Relaxed structures from a DFT study of these cases:
- bis(ethylcyclopentadienyl)ruthenium adsorbed on a full inhibitor layer of benzoic acid (bound by PhCOOH + NH2* → C7H5O2* + NH3; 4.3 per nm²) on amorphous Si3N4 with 4.3 NH2 and 4.3 NH per nm²
- the reaction N-H* + Ru(EtCp)2 → N-Ru(EtCp)* + EtCpH (Ru(EtCp)2 = bis(ethylcyclopentadienyl)ruthenium) at a full inhibitor layer of benzoic acid (bound by PhCOOH + NH2* → C7H5O2* + NH3; 4.3 per nm²) on amorphous Si3N4 with 4.3 NH2 and 4.3 NH per nm²
- the reaction [C7H5O2]* + Ru(EtCp)2 → EtCp* + [C7H5O2]Ru(EtCp) (Ru(EtCp)2 = bis(ethylcyclopentadienyl)ruthenium) at a full inhibitor layer of benzoic acid (bound by PhCOOH + NH2* → C7H5O2* + NH3; 4.3 per nm²) on amorphous Si3N4 with 4.3 NH2 and 4.3 NH per nm²
- bis(ethylcyclopentadienyl)ruthenium adsorbed on a full inhibitor layer of benzoic acid (bound by PhCOOH + NH2* → C7H5O2* + NH3; 4.3 per nm²), less one molecule per cell, on amorphous Si3N4 with 4.3 NH2 and 4.3 NH per nm²
- the reaction N-H* + Ru(EtCp)2 → N-Ru(EtCp)* + EtCpH (Ru(EtCp)2 = bis(ethylcyclopentadienyl)ruthenium) at a full inhibitor layer of benzoic acid (bound by PhCOOH + NH2* → C7H5O2* + NH3; 4.3 per nm²), less one molecule per cell, on amorphous Si3N4 with 4.3 NH2 and 4.3 NH per nm²
- the reaction [C7H5O2]* + Ru(EtCp)2 → EtCp* + [C7H5O2]Ru(EtCp) (Ru(EtCp)2 = bis(ethylcyclopentadienyl)ruthenium) at a full inhibitor layer of benzoic acid (bound by PhCOOH + NH2* → C7H5O2* + NH3; 4.3 per nm²), less one molecule per cell, on amorphous Si3N4 with 4.3 NH2 and 4.3 NH per nm²

They can include metastable forms and reference structures, such as a clean host or a free molecule. Learned potentials proposed many of the starting structures, and made any amorphous part.

A slab (C42H58N42O8RuSi31), relaxed in r2SCAN+rVV10 with the first 39 atoms held:
182
Lattice="10.7284 0 0 0.5929 10.8538 0 0 0 32.5" pbc="T T F"
H 2.188 4.547 6
H 5.754 2.33 6.18
H 10.494 4.261 6.169
H 3.997 7.335 6.398
H 6.981 8.052 6.418
H 3.483 2.948 6.589
H 6.258 10.457 6.727
H 5.228 4.859 6.786
Si 1.007 4.577 6.898
H 1.956 8.568 7.009
H 10.335 1.802 7.179
N 3.734 6.919 7.282
Si 5.192 1.868 7.478
N 3.711 2.662 7.536
N 8.811 6.255 7.483
H 2.967 10.382 7.474
N 5.474 0.144 7.553
H 8.732 0.884 7.606
H 11.187 8.916 7.608
N 0.959 6.191 7.706
Si 7.428 7.49 7.714
N 8.138 0.096 7.828
Si 4.791 5.75 7.882
Si 2.231 7.385 7.867
N 10.335 8.554 8.019
N 1.193 3.546 8.275
Si 10.277 6.88 8.401
N 3.258 10.443 8.433
Si 10.619 2.415 8.501
N 6.178 6.616 8.522
Si 6.697 0.455 8.707
N 6.376 2.136 8.839
Si 2.889 3.427 8.774
Si 9.291 9.658 8.783
Si 8.696 4.95 8.914
N 7.897 8.588 8.904
N 9.094 3.269 8.985
N 3.942 4.813 9.137
N 2.371 7.853 9.543
Si 2.257 0.797 9.613
N 0.536 1.141 9.567
Si 3.479 9.263 9.634
Si 7.491 3.033 9.836
N 9.801 5.961 9.787
N 7.272 4.741 9.888
N 3.085 2.263 9.989
N 4.978 8.643 10.017
Si 6.637 8.918 10.036
Si 6.42 6.198 10.212
N 7.108 10.529 10.342
N 9.646 10.509 10.319
Si 3.933 5.092 10.829
N 3.402 10.562 10.807
Si 10.521 0.264 10.908
Si 1.962 7.075 11.11
N 7.045 7.583 11.08
N 5.007 6.296 11.232
N 2.302 5.345 11.275
N 7.758 2.463 11.463
Si 10.033 5.753 11.452
Si 8.428 10.312 11.513
Si 3.665 2.457 11.607
N 4.66 3.799 11.642
Si 4.701 7.948 11.629
N 0.948 9.68 11.634
N 10.523 4.11 11.804
N 11.106 7.058 11.753
N 4.74 1.26 12.172
N 3.035 7.998 12.153
N 10.477 1.365 12.277
Si 9.416 2.778 12.295
Si 1.444 4.226 12.305
Si 4.362 10.713 12.252
N 8.944 8.84 12.389
Si 6.435 1.711 12.484
N 2.212 2.694 12.537
N 8.725 6.008 12.52
Si 7.924 7.477 12.511
Si 10.63 8.564 12.457
H 4.855 4.112 12.593
N 5.283 9.3 12.574
N 7.394 0.372 12.888
Si 2.129 9.361 12.859
Si 1.283 1.391 13.198
H 8.575 5.278 13.217
N 2.929 10.836 13.314
H 5.55 9.198 13.543
H 7.831 10.686 13.727
O 6.899 7.499 13.848
O 6.258 2.691 13.855
N 8.999 3.33 13.867
O 1.34 4.889 13.869
N 0.862 8.791 13.895
O 3.567 5.067 14.145
H 8.344 2.802 14.42
H 9.802 3.573 14.435
C 2.439 5.194 14.578
H 4.536 7.682 14.648
H 0.946 8.103 14.63
O 0.746 1.78 14.734
C 5.885 2.117 15.022
O 5.606 0.941 15.12
C 7.259 7.712 15.13
H 7.008 4.603 15.151
O 8.389 7.526 15.532
C 4.82 8.25 15.527
O 2.762 2.207 15.646
H 10.788 6.161 15.563
C 1.559 2.153 15.748
C 2.143 5.725 15.927
H 2.828 8.954 15.906
C 6.152 8.257 15.954
C 6.592 4.277 16.096
H 9.6 2.018 16.222
C 5.944 3.044 16.177
C 3.857 8.943 16.245
C 0.88 6.218 16.269
H 4.154 5.378 16.557
C 3.189 5.773 16.847
C 0.812 2.541 16.968
C 10.149 2.463 17.041
C 6.725 5.063 17.234
H 7.262 6 17.168
C 6.484 8.878 17.16
H 9.886 9.656 17.284
H 4.877 1.67 17.414
C 5.392 2.623 17.389
C 4.206 9.615 17.409
C 0.691 6.809 17.512
H 7.511 8.845 17.505
H 10.454 7.23 17.771
C 5.512 9.551 17.884
C 1.536 3.06 18.043
H 2.614 3.118 17.963
H 3.455 10.18 17.952
C 2.985 6.332 18.097
H 8.403 2.89 18.209
C 9.484 2.944 18.16
C 9.867 10.115 18.263
H 7.231 0.159 18.354
C 6.173 4.645 18.439
C 1.744 6.869 18.421
C 5.49 3.433 18.51
H 3.804 6.376 18.807
H 8.318 6.655 18.831
H 5.782 10.042 18.812
C 8.771 10.825 18.838
H 1.186 9.691 19.059
C 0.869 3.53 19.163
C 10.207 3.486 19.216
C 10.943 10.139 19.203
H 6.279 5.264 19.324
H 5.04 3.122 19.446
H 1.591 7.344 19.384
C 8.458 7.102 19.802
H 1.432 3.953 19.988
C 8.562 0.438 20.137
H 5.825 1.025 20.079
H 9.685 3.878 20.082
Ru 9.241 9.113 20.112
H 6.5 8.115 20.206
H 10.539 6.482 20.306
C 9.913 0.013 20.353
C 7.501 7.877 20.531
C 9.647 7.018 20.589
H 7.851 2.34 20.743
C 6.261 0.933 21.075
C 7.743 1.291 21.053
H 10.498 0.222 21.237
H 6.712 10.757 21.406
H 5.707 1.596 21.742
C 9.444 7.746 21.805
C 8.11 8.27 21.764
H 1.341 8.663 21.809
H 1.402 6.913 22.032
H 8.159 1.223 22.062
C 1.142 7.856 22.518
H 7.649 8.855 22.547
C 10.407 7.873 22.944
H 1.802 7.976 23.378
H 10.187 8.797 23.486
H 10.226 7.053 23.651

A slab (C28H40N42O8Si31), relaxed in r2SCAN+rVV10 with the first 39 atoms held:
149
Lattice="10.7284 0 0 0.5929 10.8538 0 0 0 27.5" pbc="T T F"
H 2.188 4.547 6
H 5.754 2.33 6.18
H 10.494 4.261 6.169
H 3.997 7.335 6.398
H 6.981 8.052 6.417
H 3.483 2.948 6.589
H 6.258 10.457 6.727
H 5.228 4.859 6.786
Si 1.007 4.577 6.898
H 1.956 8.568 7.009
H 10.335 1.802 7.178
N 3.734 6.919 7.282
Si 5.192 1.868 7.478
N 3.711 2.662 7.536
N 8.811 6.255 7.483
H 2.967 10.382 7.474
N 5.474 0.144 7.553
H 8.732 0.884 7.605
H 11.187 8.916 7.608
N 0.959 6.191 7.706
Si 7.428 7.49 7.714
N 8.138 0.096 7.828
Si 4.791 5.75 7.882
Si 2.231 7.385 7.867
N 10.335 8.554 8.019
N 1.193 3.546 8.275
Si 10.277 6.88 8.401
N 3.258 10.443 8.433
Si 10.619 2.415 8.501
N 6.178 6.616 8.522
Si 6.697 0.455 8.707
N 6.376 2.136 8.839
Si 2.889 3.427 8.774
Si 9.291 9.658 8.783
Si 8.696 4.95 8.914
N 7.897 8.588 8.904
N 9.094 3.269 8.985
N 3.942 4.813 9.137
N 2.371 7.853 9.543
Si 2.259 0.798 9.612
N 0.538 1.139 9.563
Si 3.479 9.263 9.637
Si 7.492 3.032 9.835
N 9.802 5.96 9.785
N 7.271 4.74 9.887
N 3.084 2.264 9.99
N 4.978 8.646 10.028
Si 6.639 8.917 10.038
Si 6.419 6.198 10.212
N 7.109 10.529 10.343
N 9.647 10.512 10.317
Si 3.932 5.093 10.83
N 3.405 10.564 10.809
Si 10.524 0.261 10.903
Si 1.96 7.076 11.11
N 7.047 7.581 11.079
N 5.006 6.296 11.234
N 2.302 5.345 11.276
Si 10.035 5.75 11.449
N 7.758 2.461 11.46
Si 8.43 10.318 11.513
Si 3.665 2.455 11.608
N 4.654 3.801 11.648
Si 4.695 7.947 11.637
N 0.953 9.679 11.633
N 10.524 4.106 11.795
N 11.104 7.059 11.752
N 4.742 1.258 12.168
N 3.03 7.996 12.155
N 10.478 1.364 12.266
Si 9.417 2.776 12.29
Si 1.442 4.224 12.302
Si 4.365 10.709 12.256
N 8.947 8.844 12.379
Si 6.435 1.716 12.484
N 2.214 2.692 12.543
N 8.724 6.004 12.511
Si 7.932 7.478 12.504
Si 10.63 8.566 12.455
H 4.858 4.114 12.596
N 5.275 9.29 12.598
N 7.394 0.377 12.891
Si 2.128 9.36 12.865
Si 1.28 1.386 13.19
H 8.58 5.28 13.215
N 2.931 10.836 13.318
H 5.495 9.173 13.579
H 7.816 10.68 13.721
O 6.258 2.715 13.842
N 9.002 3.326 13.864
O 1.319 4.879 13.861
O 6.941 7.513 13.866
N 0.857 8.798 13.894
O 3.531 5.111 14.22
H 8.342 2.803 14.416
H 9.807 3.558 14.433
C 2.385 5.194 14.613
O 0.71 1.747 14.716
H 0.921 8.134 14.653
H 4.661 7.574 14.89
C 5.841 2.156 15.002
O 5.53 0.988 15.091
C 7.391 7.771 15.11
H 7.026 4.619 15.175
O 8.543 7.588 15.442
H 10.666 6.051 15.493
O 2.637 2.292 15.749
C 4.984 8.208 15.709
C 1.441 2.118 15.785
C 2.008 5.666 15.966
C 6.347 8.347 15.99
H 9.517 1.586 16.113
C 6.591 4.29 16.11
C 5.902 3.076 16.162
C 0.706 6.082 16.257
H 2.99 8.75 16.287
C 4.047 8.853 16.504
H 3.995 5.376 16.701
C 9.963 2.035 16.992
C 0.6 2.332 16.988
C 2.994 5.707 16.95
C 6.759 9.095 17.094
H 7.309 5.969 17.235
C 6.742 5.047 17.266
H 7.819 9.19 17.293
H 4.782 1.714 17.361
C 5.326 2.649 17.36
C 0.404 6.563 17.524
C 4.463 9.624 17.583
H 10.128 6.91 17.733
C 5.817 9.732 17.885
H 8.133 2.099 18.11
C 9.196 2.312 18.114
C 1.195 2.883 18.122
H 2.253 3.114 18.091
C 2.681 6.163 18.221
H 3.727 10.142 18.188
C 5.451 3.425 18.502
C 6.173 4.616 18.459
C 1.39 6.599 18.506
H 6.14 10.334 18.727
H 3.449 6.193 18.985
C 9.791 2.878 19.236
C 0.427 3.156 19.242
H 4.994 3.1 19.43
H 6.291 5.212 19.357
H 1.151 6.968 19.497
H 9.188 3.106 20.108
H 0.886 3.602 20.116
